Relaxed structures from a DFT study of these cases:
- an O vacancy near the interface of amorphous HfO2 on amorphous In3GaZn2O8
- an O vacancy with added 2 H near the interface of amorphous HfO2 on amorphous In3GaZn2O8

They can include metastable forms and reference structures, such as a clean host or a free molecule. Learned potentials proposed many of the starting structures, and made any amorphous part.

A periodic cell (Ga10H2Hf40In30O159Zn20, charge +4), relaxed in r2SCAN:
261
Lattice="11 0 0 0 11 0 0 0 26.6804" pbc="T T T"
O 7.899 0.96 0.01
In 1.732 9.249 0.283
O 4.332 5.717 0.358
O 5.088 10.987 0.537
Ga 0.826 4.08 0.76
O 3.466 8.239 0.769
O 10.512 5.395 0.925
In 9.624 1.822 0.957
Zn 5.063 1.873 1.055
O 0.419 7.773 1.156
Zn 6.912 7.389 1.446
O 6.961 5.292 1.455
O 7.441 9.621 1.496
O 8.862 7.334 1.623
In 9.628 9.399 1.812
O 0.569 2.608 1.92
O 0.719 10.192 1.937
In 1.866 0.94 2.021
O 1.929 5.018 2.037
In 4.863 9.481 1.98
In 3.654 6.479 2.141
Zn 7.214 0.404 2.205
In 8.862 5.256 2.307
O 3.558 2.146 2.376
Ga 0.727 6.439 2.425
O 9.237 0.413 2.509
O 6.359 2.241 2.539
Zn 5.902 4.103 2.501
O 9.113 3.195 2.727
O 5.387 7.585 2.797
O 3.154 10.403 2.977
Zn 2.989 3.748 3.271
O 2.115 7.273 3.377
O 4.555 4.981 3.539
O 5.837 10.673 3.548
Zn 4.338 0.886 3.747
O 10.514 5.85 3.683
In 1.581 9.216 3.725
Zn 7.785 2.32 3.888
In 10.936 3.41 3.921
O 10.303 9.08 3.903
O 0.726 1.29 4.23
O 7.888 5.638 4.208
In 10.021 0.118 4.536
In 9.267 7.368 4.639
In 5.798 6.575 4.659
O 1.821 3.748 4.842
O 8.079 0.655 4.975
O 7.309 8.052 5.013
In 6.694 9.937 5.322
O 3.653 1.476 5.412
O 7.057 3.04 5.555
O 9.754 3.633 5.63
Ga 8.064 4.623 5.777
O 3.903 6.902 5.761
O 1.902 9.21 5.797
In 2.586 5.293 6.027
In 1.651 1.577 6.122
O 6.267 5.388 6.307
Zn 5.367 3.459 6.387
O 4.78 9.749 6.383
O 10.811 0.163 6.545
O 9.908 8.079 6.505
Ga 3.429 8.482 6.526
Ga 4.306 0.485 6.821
In 7.657 1.466 6.926
Zn 0.353 9.284 6.938
O 3.745 3.999 7.159
O 0.906 5.646 7.157
O 7.476 10.398 7.225
O 5.602 1.613 7.447
O 8.772 5.42 7.37
In 10.543 4.057 7.593
O 2.766 0.538 7.818
Ga 9.096 7.188 7.822
O 0.898 2.426 7.941
O 9.099 2.34 8.094
Zn 6.636 5.927 8.088
O 2.934 8.166 8.358
In 10.429 0.663 8.537
Zn 1.314 6.773 8.635
O 6.48 4.035 8.737
O 7.502 7.607 8.709
O 0.596 9.717 8.923
In 4.445 4.404 9.076
In 7.007 9.787 9.099
O 10.352 7.104 9.189
Zn 2.218 2.144 9.339
Zn 5.435 1.391 9.439
In 2.719 10.092 9.356
O 2.72 5.465 9.534
O 4.913 10.469 9.623
O 9.07 10.053 9.716
O 7.293 1.152 9.8
In 8.096 3.287 9.753
O 10.154 4.281 9.766
O 5.351 6.305 9.846
O 4.079 2.597 10.025
Ga 10.422 8.811 10.174
In 3.61 7.289 10.272
O 10.476 1.202 10.52
O 2.326 0.616 10.712
Ga 9.791 5.924 10.689
O 1.323 7.251 10.756
In 7.04 7.106 10.872
O 8 5.25 11.095
O 6.56 9.09 11.13
In 8.586 0.518 11.303
O 1.771 3.13 11.266
In 1.718 5.164 11.349
O 9.156 7.647 11.309
O 3.402 9.065 11.382
Ga 5.052 10.097 11.575
In 10.7 2.958 11.669
Zn 0.813 0.293 11.847
O 8.522 2.692 11.799
H 5.468 3.661 11.921
O 0.068 9.497 11.897
In 3.516 1.923 12.018
O 10.716 5.142 12.19
O 5.396 0.87 12.276
O 3.126 6.286 12.435
O 4.824 3.706 12.639
In 1.656 8.195 12.598
Zn 8.354 4.328 12.765
O 5.97 6.513 12.859
O 10.821 1.392 13.129
In 9.395 8.694 13.124
O 8.336 10.591 13.121
Ga 4.478 5.419 13.243
H 6.794 6.364 13.37
O 2.541 0.919 13.593
O 5.137 9.816 13.591
O 0.003 7.399 13.735
O 1.088 3.848 14.033
O 7.892 7.699 14.123
Zn 6.083 8.264 14.132
Hf 6.223 0.461 14.284
O 9.012 4.662 14.441
Hf 0.001 5.514 14.408
Zn 3.299 10.298 14.386
O 2.562 8.462 14.451
Zn 9.649 0.562 14.619
Hf 1.062 1.976 14.74
O 4.295 5.299 15.043
O 5.139 1.992 15.154
O 7.91 0.508 15.425
O 0.352 10.804 15.363
O 10.266 2.332 15.628
Zn 8.26 6.698 15.688
Hf 3.222 7.11 15.731
O 5.051 7.957 15.724
O 1.524 5.969 15.8
Hf 5.599 3.905 15.977
O 5.618 10.695 16.088
O 10.005 5.925 16.214
O 2.38 2.278 16.273
O 2.944 10.611 16.294
O 7.363 2.878 16.402
Hf 9.183 3.834 16.441
O 6.795 5.485 16.384
Hf 4.177 1.078 16.918
Hf 1.149 9.789 16.863
O 7.632 7.96 17.109
Hf 5.817 8.985 17.302
Hf 7.762 1 17.37
O 4.446 3.516 17.441
O 2.46 7.963 17.379
O 10.733 8.258 17.436
O 0.112 4.107 17.544
Hf 0.555 6.343 17.66
O 9.477 10.732 17.701
Hf 1.997 3.322 17.943
O 9.182 2.164 18.248
O 8.616 4.739 18.167
O 5.882 1.329 18.263
Hf 7.051 6.053 18.388
Hf 9.004 8.852 18.421
O 5.238 7.442 18.455
O 4.459 10.019 18.528
O 7.196 10.111 18.527
O 1.204 10.756 18.561
O 3.305 1.841 18.698
O 2.121 5.225 18.692
O 0.839 2.21 19.178
Hf 10.407 0.631 19.33
O 5.952 4.799 19.308
Hf 5.19 3.003 19.518
Hf 10.027 3.748 19.462
O 10.646 5.911 19.494
O 8.299 7.233 19.543
Hf 3.58 8.243 19.492
O 1.488 7.796 19.828
O 9.972 9.549 20.054
Hf 5.874 10.786 20.101
Hf 2.441 0.746 20.206
O 6.792 2.405 20.515
O 9.748 2.033 20.736
O 8.625 4.555 20.682
Hf 1.509 5.843 20.672
O 3.617 6.601 20.659
O 4.474 1.096 20.774
O 2.674 9.795 20.807
O 5.032 9.107 20.923
O 0.563 0.254 21.074
O 0.414 4.07 21.072
O 4.247 3.725 21.159
Hf 9.265 6.367 21.199
Hf 0.665 9.12 21.274
O 7.316 10.665 21.414
O 2.246 1.999 21.792
O 0.081 7.012 21.895
Hf 7.502 3.475 22.009
O 8.013 7.628 22.137
Hf 0.244 2.209 22.158
Hf 4.391 5.534 22.252
O 6.402 5.192 22.402
O 2.248 5.673 22.546
Hf 4.128 2.195 22.713
Hf 3.88 9.168 22.671
Hf 8.182 9.542 22.723
O 10.196 9.407 22.845
O 1.946 8.592 22.87
O 8.849 5.353 23.078
O 4.163 0.071 23.155
O 6.186 2.376 23.261
O 8.912 2.621 23.299
O 4.792 7.389 23.285
O 4.023 4.088 23.643
O 0.564 0.709 23.761
Hf 7.253 6.58 23.838
O 0.439 3.298 23.86
Hf 1.347 6.878 23.871
O 7.253 8.643 24.31
O 8.6 10.931 24.299
O 3.214 1.876 24.61
Hf 9.71 4.232 24.592
Hf 7.503 1.715 24.715
Hf 10.495 10.261 24.74
O 6.123 0.196 24.939
O 10.927 5.923 24.93
O 3.749 9.208 24.893
O 5.748 5.804 25.024
O 2.799 6.308 25.078
Hf 4.12 0.139 25.3
Hf 1.167 1.905 25.306
O 0.58 8.51 25.274
O 8.034 3.511 25.522
O 8.42 6.24 25.507
Hf 3.85 4.301 25.62
Hf 4.481 7.376 25.633
Hf 7.263 9.886 26.104
O 10.586 3.121 26.217
O 9.282 9.148 26.243
O 10.847 0.563 26.252
O 5.307 3.124 26.322
O 2.16 3.518 26.314
Zn 6.737 4.677 26.331
Hf 10.036 7.126 26.379
O 2.385 0.31 26.535
O 6.025 8.287 26.605

A periodic cell (Ga10H2Hf40In30O159Zn20, charge +4), relaxed in r2SCAN:
261
Lattice="11 0 0 0 11 0 0 0 26.6804" pbc="T T T"
O 4.32 5.742 0.349
In 1.717 9.273 0.283
O 5.077 0.002 0.517
O 3.457 8.26 0.747
Ga 0.83 4.098 0.751
In 9.619 1.843 0.945
O 10.51 5.411 0.915
Zn 5.049 1.883 1.044
O 0.39 7.803 1.146
O 6.962 5.302 1.434
Zn 6.899 7.401 1.434
O 7.434 9.639 1.479
O 8.848 7.338 1.604
In 9.62 9.39 1.804
O 0.546 2.631 1.902
O 0.704 10.223 1.93
In 1.857 0.976 2.02
O 1.917 5.027 2.047
In 4.851 9.499 1.967
In 3.643 6.492 2.137
Zn 7.219 0.418 2.223
In 8.854 5.264 2.306
O 3.542 2.199 2.36
Ga 0.717 6.459 2.411
O 9.235 0.411 2.469
O 6.345 2.245 2.536
Zn 5.888 4.106 2.453
O 9.099 3.203 2.732
O 5.378 7.601 2.779
O 3.147 10.44 2.945
Zn 2.998 3.777 3.338
O 2.103 7.32 3.325
O 4.568 5 3.497
O 5.825 10.686 3.522
Zn 4.35 0.93 3.707
O 10.512 5.858 3.676
In 1.575 9.251 3.7
Zn 7.738 2.393 3.916
In 10.947 3.453 3.921
O 10.286 9.08 3.909
O 0.711 1.325 4.189
O 7.887 5.621 4.216
In 10 0.146 4.476
In 5.789 6.55 4.636
In 9.258 7.36 4.663
O 8.046 0.661 4.92
O 1.827 3.795 4.906
O 7.299 8.044 4.962
O 3.594 1.503 5.349
In 6.696 9.925 5.285
O 7.037 3.058 5.622
O 9.752 3.616 5.62
O 3.873 6.865 5.712
Ga 8.055 4.626 5.803
O 1.915 9.229 5.76
In 1.606 1.535 6.093
In 2.618 5.248 6.206
O 6.277 5.429 6.327
O 4.774 9.766 6.272
O 10.77 0.129 6.467
Ga 3.449 8.469 6.457
O 9.92 7.962 6.558
Ga 4.294 0.499 6.705
Zn 5.457 3.545 6.764
In 7.661 1.419 6.88
Zn 0.332 9.233 6.851
O 7.512 10.347 7.201
O 5.611 1.551 7.399
O 8.776 5.349 7.408
O 0.946 5.522 7.386
O 3.779 4.13 7.481
In 10.491 3.972 7.609
O 2.787 0.561 7.752
O 0.844 2.34 7.925
Ga 9.1 7.097 7.901
O 9.055 2.292 8.098
Zn 6.478 5.961 8.121
O 3.084 8.209 8.285
In 10.39 0.606 8.478
O 6.366 4.004 8.748
O 7.496 7.543 8.744
O 0.632 9.783 8.775
Zn 1.204 6.384 9.03
In 7.085 9.681 9.08
In 2.746 10.084 9.222
Zn 2.196 2.069 9.3
O 10.288 7.028 9.34
Zn 5.441 1.24 9.352
In 4.393 4.384 9.497
O 4.927 10.333 9.626
O 9.161 9.899 9.736
O 7.3 1.048 9.756
In 7.988 3.231 9.756
O 10.04 4.209 9.78
O 5.296 6.347 9.785
O 4.063 2.402 9.92
O 2.665 5.488 10.114
Ga 10.705 8.798 10.108
In 3.584 7.414 10.185
O 10.445 1.12 10.477
O 1.384 7.74 10.567
O 2.404 0.431 10.733
Ga 9.716 5.831 10.783
In 6.948 7.037 10.95
O 7.898 5.107 11.076
O 1.69 2.899 11.154
O 6.687 9.12 11.157
In 8.577 0.407 11.251
In 10.631 2.943 11.505
O 8.984 7.412 11.525
O 3.617 8.899 11.646
Ga 5.132 10.051 11.578
Zn 0.814 0.323 11.757
O 8.492 2.585 11.823
In 3.632 1.897 11.93
O 0.05 9.524 11.925
In 2.017 4.743 12.01
O 4.116 4.033 12.2
O 10.827 5.121 12.169
O 5.486 0.845 12.266
In 1.676 8.225 12.616
Zn 8.224 4.246 12.759
O 5.875 6.589 12.787
In 9.429 8.7 13.037
O 10.877 1.426 13.107
O 8.397 10.556 13.131
Ga 4.505 5.484 13.2
O 2.791 6.405 13.224
H 7.758 6.945 13.544
O 2.704 0.965 13.586
O 5.256 9.843 13.678
O 10.953 7.391 13.762
O 1.212 3.848 13.928
Zn 5.846 8.062 14.029
O 7.86 7.698 14.153
Hf 6.317 0.493 14.255
O 9.027 4.653 14.384
Hf 10.997 5.503 14.387
Zn 3.431 10.302 14.379
Zn 9.732 0.46 14.508
Hf 1.258 1.903 14.629
H 9.881 2.851 14.576
O 2.306 8.711 14.592
O 4.42 5.319 15.037
O 5.206 2.068 15.067
O 0.435 -0.001 15.395
O 8.027 0.6 15.364
O 10.254 2.551 15.421
Hf 3.104 7.055 15.469
O 4.902 7.999 15.71
O 1.492 5.868 15.841
Zn 8.325 6.785 15.788
Hf 5.652 3.945 15.936
O 5.764 10.824 16.14
O 2.406 2.373 16.228
O 10.002 5.957 16.217
O 3.048 10.719 16.281
O 7.371 2.879 16.399
O 6.962 5.452 16.404
Hf 9.078 3.98 16.567
Hf 1.286 9.766 16.756
Hf 4.25 1.205 16.89
O 7.593 8.031 17.064
O 2.408 7.895 17.249
Hf 7.754 0.997 17.326
Hf 5.757 9.025 17.251
O 4.531 3.503 17.405
O 10.729 8.319 17.376
O 0.076 4.111 17.55
Hf 0.617 6.439 17.68
O 9.435 10.761 17.676
Hf 1.965 3.36 17.914
O 9.217 2.208 18.147
O 5.893 1.347 18.287
O 8.594 4.787 18.276
Hf 6.989 6.126 18.414
O 5.268 7.461 18.449
Hf 9 8.883 18.393
O 4.442 9.996 18.521
O 7.174 10.106 18.517
O 1.243 10.717 18.481
O 3.316 1.891 18.662
O 2.137 5.227 18.697
O 0.86 2.186 19.125
Hf 10.446 0.628 19.261
O 5.936 4.842 19.326
Hf 5.199 3.025 19.52
Hf 10.048 3.745 19.478
O 10.66 5.92 19.488
O 8.292 7.26 19.52
Hf 3.593 8.231 19.491
O 1.491 7.781 19.751
O 9.989 9.555 20.006
Hf 2.466 0.738 20.146
Hf 5.875 10.77 20.081
O 6.809 2.464 20.507
O 4.486 1.104 20.739
O 9.78 2.002 20.679
O 8.684 4.544 20.737
Hf 1.511 5.832 20.668
O 3.613 6.604 20.664
O 2.681 9.781 20.772
O 5.034 9.092 20.911
O 0.589 0.239 21.013
O 0.461 4.041 21.038
O 4.249 3.735 21.162
Hf 9.263 6.389 21.189
Hf 0.673 9.121 21.238
O 7.312 10.685 21.396
O 2.255 1.975 21.749
O 0.084 7.023 21.867
Hf 7.481 3.512 22.024
Hf 0.259 2.176 22.132
O 8.005 7.649 22.115
Hf 4.38 5.541 22.27
O 6.394 5.227 22.393
O 2.235 5.68 22.546
Hf 4.124 2.196 22.699
Hf 3.877 9.174 22.66
Hf 8.183 9.563 22.703
O 1.941 8.598 22.839
O 10.201 9.426 22.806
O 4.172 0.076 23.13
O 8.843 5.395 23.086
O 6.177 2.386 23.252
O 8.913 2.632 23.265
O 4.789 7.404 23.279
O 4.013 4.087 23.642
O 0.572 0.709 23.732
O 0.443 3.291 23.823
Hf 7.242 6.612 23.834
Hf 1.34 6.896 23.869
O 7.253 8.671 24.287
O 8.607 10.948 24.271
O 3.207 1.873 24.585
Hf 9.723 4.228 24.558
Hf 7.505 1.721 24.697
Hf 10.496 10.267 24.72
O 6.121 0.209 24.924
O 10.912 5.934 24.912
O 3.736 9.221 24.871
O 5.732 5.815 25.009
O 2.791 6.323 25.065
Hf 4.116 0.146 25.287
Hf 1.167 1.913 25.29
O 0.581 8.522 25.256
O 8.033 3.531 25.479
O 8.389 6.279 25.511
Hf 3.853 4.319 25.621
Hf 4.469 7.395 25.631
Hf 7.264 9.904 26.096
O 10.84 0.576 26.22
O 10.586 3.138 26.192
O 9.278 9.161 26.221
O 5.307 3.145 26.322
O 2.157 3.53 26.296
Zn 6.753 4.701 26.306
Hf 10.019 7.134 26.367
O 2.377 0.329 26.518
O 6.025 8.301 26.58
O 7.902 0.983 26.663

A periodic cell (Ga10H2Hf40In30O159Zn20, charge +4), relaxed in r2SCAN:
261
Lattice="11 0 0 0 11 0 0 0 26.6804" pbc="T T T"
O 4.329 5.747 0.347
In 1.721 9.273 0.286
O 5.092 10.996 0.512
Ga 0.828 4.1 0.746
O 3.462 8.262 0.741
In 9.62 1.843 0.948
O 10.502 5.406 0.906
Zn 5.068 1.877 1.051
O 0.399 7.794 1.142
O 6.967 5.3 1.434
Zn 6.902 7.399 1.441
O 7.428 9.649 1.492
O 8.851 7.343 1.618
In 9.622 9.393 1.803
O 0.558 2.63 1.901
O 0.703 10.216 1.924
In 1.855 0.966 2.018
O 1.923 5.035 2.025
In 4.851 9.496 1.965
In 3.646 6.495 2.134
Zn 7.223 0.409 2.272
In 8.86 5.254 2.303
O 3.551 2.178 2.361
Ga 0.722 6.457 2.413
O 9.24 0.409 2.469
O 6.36 2.242 2.537
Zn 5.9 4.102 2.458
O 9.107 3.193 2.724
O 5.377 7.599 2.779
O 3.137 10.423 2.941
Zn 2.998 3.775 3.3
O 2.107 7.318 3.326
O 4.57 4.995 3.489
O 5.798 10.681 3.536
Zn 4.316 0.914 3.728
O 10.512 5.849 3.666
In 1.568 9.244 3.715
Zn 7.752 2.399 3.921
In 10.957 3.427 3.922
O 10.288 9.07 3.9
O 0.696 1.291 4.197
O 7.883 5.595 4.213
In 9.981 0.12 4.486
In 5.783 6.535 4.638
In 9.251 7.347 4.634
O 8.027 0.644 4.898
O 1.84 3.783 4.86
O 7.293 8.03 4.928
In 6.663 9.896 5.28
O 3.544 1.414 5.381
O 7.03 3.043 5.627
O 9.751 3.592 5.607
O 3.872 6.841 5.72
Ga 8.053 4.608 5.805
O 1.897 9.202 5.784
In 1.568 1.422 6.119
In 2.636 5.198 6.177
O 6.283 5.424 6.33
O 4.763 9.697 6.328
O 10.751 0.073 6.481
O 9.902 7.929 6.53
Ga 3.415 8.42 6.495
Ga 4.264 0.432 6.743
Zn 5.459 3.524 6.78
In 7.641 1.387 6.863
Zn 0.314 9.181 6.889
O 7.507 10.316 7.167
O 0.969 5.501 7.342
O 5.59 1.509 7.383
O 8.776 5.292 7.415
O 3.784 4.108 7.486
In 10.529 3.951 7.585
O 2.759 0.472 7.794
O 0.833 2.288 7.922
Ga 9.096 7.049 7.872
O 9.067 2.24 8.059
Zn 6.452 5.961 8.127
O 2.972 8.111 8.323
In 10.35 0.531 8.504
O 6.345 3.985 8.733
O 7.506 7.533 8.723
O 0.569 9.71 8.832
Zn 1.296 6.528 8.897
In 7.043 9.657 9.034
O 10.344 6.957 9.243
Zn 5.408 1.204 9.341
Zn 2.184 2.031 9.291
In 2.669 10.017 9.294
In 4.388 4.379 9.51
O 4.895 10.288 9.621
O 7.273 1.032 9.705
In 8.003 3.212 9.659
O 10.059 4.152 9.744
O 9.116 9.899 9.695
O 5.313 6.357 9.786
O 4.047 2.382 9.901
O 2.66 5.519 10.07
Ga 10.572 8.706 10.191
In 3.609 7.401 10.261
O 10.397 1.074 10.509
O 1.324 7.739 10.627
Ga 9.781 5.805 10.717
O 2.356 0.426 10.76
O 7.945 5.185 10.93
In 7.003 7.074 10.956
O 1.686 2.901 11.124
O 6.713 9.146 11.14
In 8.499 0.353 11.224
O 9.161 7.52 11.347
In 10.618 2.922 11.457
O 3.578 8.941 11.642
Ga 5.131 10.035 11.588
O 8.438 2.572 11.75
Zn 0.761 0.296 11.78
In 3.615 1.91 11.912
In 2.016 4.772 11.942
O 10.966 9.538 12.043
O 4.145 4.067 12.117
O 10.799 5.035 12.174
O 5.469 0.842 12.263
Zn 8.033 4.201 12.561
In 1.606 8.219 12.645
O 5.845 6.633 12.71
O 10.839 1.498 13.148
Ga 4.508 5.515 13.149
In 9.364 8.586 13.1
O 8.32 10.572 13.13
O 2.808 6.439 13.205
O 2.711 0.983 13.591
O 5.301 9.819 13.679
O 10.962 7.258 13.768
O 1.429 3.881 13.853
H 8.272 5.895 14.023
O 8.661 4.992 14.132
Zn 6.022 8.027 14.061
Hf 6.365 0.482 14.217
O 7.914 7.723 14.222
Zn 9.74 0.358 14.404
Hf 0.042 5.372 14.403
Zn 3.476 10.289 14.355
H 9.79 2.855 14.456
Hf 1.297 1.966 14.585
O 2.262 8.757 14.595
O 4.462 5.361 14.995
O 5.228 2.093 15.056
O 10.32 3.202 15.188
O 8.1 0.723 15.331
O 0.404 0.116 15.422
Hf 3.1 7.079 15.423
O 4.887 8.03 15.691
O 1.512 5.835 15.831
Hf 5.661 3.989 15.915
Zn 8.427 6.992 15.855
O 5.838 10.862 16.133
O 2.393 2.399 16.225
O 9.976 5.921 16.162
O 3.075 10.739 16.257
O 7.357 2.908 16.387
O 7.044 5.449 16.455
Hf 8.974 4.07 16.677
Hf 1.296 9.8 16.724
Hf 4.269 1.251 16.86
O 7.548 8.055 17.149
O 2.357 7.91 17.197
Hf 5.725 9.061 17.238
Hf 7.756 1.019 17.297
O 4.527 3.547 17.375
O 10.685 8.326 17.358
O 0.081 4.171 17.581
Hf 0.619 6.451 17.662
O 9.427 10.798 17.689
Hf 1.978 3.402 17.904
O 9.226 2.282 18.079
O 5.893 1.389 18.262
O 8.609 4.869 18.383
Hf 6.972 6.191 18.437
O 5.243 7.49 18.448
Hf 8.992 8.922 18.431
O 4.436 10.028 18.521
O 7.167 10.149 18.52
O 1.26 10.73 18.458
O 3.331 1.932 18.648
O 2.155 5.273 18.689
O 0.875 2.209 19.103
Hf 10.471 0.654 19.247
O 5.931 4.874 19.324
Hf 5.202 3.054 19.508
Hf 10.094 3.777 19.501
O 10.686 5.962 19.504
Hf 3.607 8.267 19.52
O 8.293 7.299 19.557
O 1.513 7.824 19.764
O 10.008 9.592 20.013
Hf 2.487 0.765 20.131
Hf 5.89 10.802 20.082
O 6.819 2.485 20.488
O 4.495 1.133 20.73
O 9.8 2.018 20.655
Hf 1.532 5.867 20.667
O 3.629 6.632 20.679
O 8.745 4.545 20.795
O 2.697 9.818 20.788
O 5.049 9.118 20.912
O 0.607 0.265 20.997
O 0.506 4.053 21.032
O 4.264 3.755 21.164
Hf 9.277 6.412 21.21
Hf 0.692 9.15 21.25
O 7.318 10.709 21.402
O 2.267 1.989 21.743
O 0.099 7.046 21.877
Hf 7.479 3.523 22.018
Hf 0.273 2.185 22.133
O 8.012 7.671 22.129
Hf 4.393 5.557 22.282
O 6.409 5.245 22.39
O 2.247 5.7 22.548
Hf 4.132 2.212 22.698
Hf 3.892 9.192 22.672
Hf 8.188 9.584 22.71
O 1.956 8.616 22.846
O 10.208 9.445 22.805
O 4.187 0.094 23.129
O 8.856 5.436 23.113
O 6.184 2.395 23.246
O 8.921 2.65 23.253
O 4.81 7.422 23.283
O 4.02 4.098 23.644
O 0.578 0.72 23.727
O 0.454 3.302 23.819
Hf 7.248 6.634 23.846
Hf 1.344 6.91 23.874
O 7.259 8.695 24.296
O 8.62 10.968 24.268
O 3.211 1.883 24.583
Hf 9.732 4.235 24.555
Hf 7.515 1.731 24.695
Hf 10.5 10.277 24.726
O 6.13 0.224 24.922
O 10.918 5.944 24.917
O 3.753 9.235 24.871
O 5.733 5.817 25.005
O 2.799 6.336 25.064
Hf 4.125 0.16 25.288
Hf 1.176 1.919 25.291
O 0.585 8.533 25.255
O 8.039 3.544 25.471
O 8.38 6.301 25.531
Hf 3.861 4.324 25.625
Hf 4.477 7.403 25.634
Hf 7.261 9.921 26.11
O 10.852 0.582 26.221
O 10.591 3.136 26.188
O 9.28 9.174 26.228
O 5.309 3.145 26.327
O 2.16 3.537 26.292
Zn 6.758 4.709 26.304
Hf 10.019 7.138 26.373
O 2.386 0.334 26.517
O 6.034 8.302 26.584
O 7.912 0.992 26.653
